Relaxed crystal structures

Y2Pd7Al12 (P-6), relaxed in r2SCAN:
{"group": "P-6", "cell": {"a": 9.824, "c": 4.175}, "sites": [["Y", "1a", 0, 0, 0], ["Y", "1d", "1/3", "2/3", 0.5], ["Pd", "1e", "2/3", "1/3", 0], ["Pd", "3j", 0.0199, 0.4631, 0], ["Pd", "3k", 0.2445, 0.2387, 0.5], ["Al", "3j", 0.1545, 0.7675, 0], ["Al", "3j", 0.3733, 0.2034, 0], ["Al", "3k", 0.0151, 0.2815, 0.5], ["Al", "3k", 0.5448, 0.4126, 0.5]]}

NaZnAl (Imma), relaxed in r2SCAN:
{"group": "Imma", "cell": {"a": 5.442, "b": 5.534, "c": 7.62}, "sites": [["Na", "4e", 0, 0.25, 0.6268], ["Zn", "4a", 0, 0, 0], ["Al", "4c", 0.25, 0.25, 0.25]]}

NaZnAl (Pnma), relaxed in r2SCAN:
{"group": "Pnma", "cell": {"a": 7.316, "b": 4.286, "c": 7.64}, "sites": [["Na", "4c", 0.0109, 0.25, 0.1553], ["Zn", "4c", 0.2927, 0.25, 0.8442], ["Al", "4c", 0.1244, 0.25, 0.5447]]}

NaZnAl (Pnma), relaxed in PBEsol:
{"group": "Pnma", "cell": {"a": 7.29, "b": 4.259, "c": 7.634}, "sites": [["Na", "4c", 0.0115, 0.25, 0.1556], ["Zn", "4c", 0.2914, 0.25, 0.8458], ["Al", "4c", 0.126, 0.25, 0.5452]]}

AcPtAl (Pnma), relaxed in r2SCAN:
{"group": "Pnma", "cell": {"a": 7.465, "b": 4.34, "c": 8.972}, "sites": [["Ac", "4c", 0.0267, 0.25, 0.186], ["Pt", "4c", 0.2879, 0.25, 0.9098], ["Al", "4c", 0.1308, 0.25, 0.5469]]}
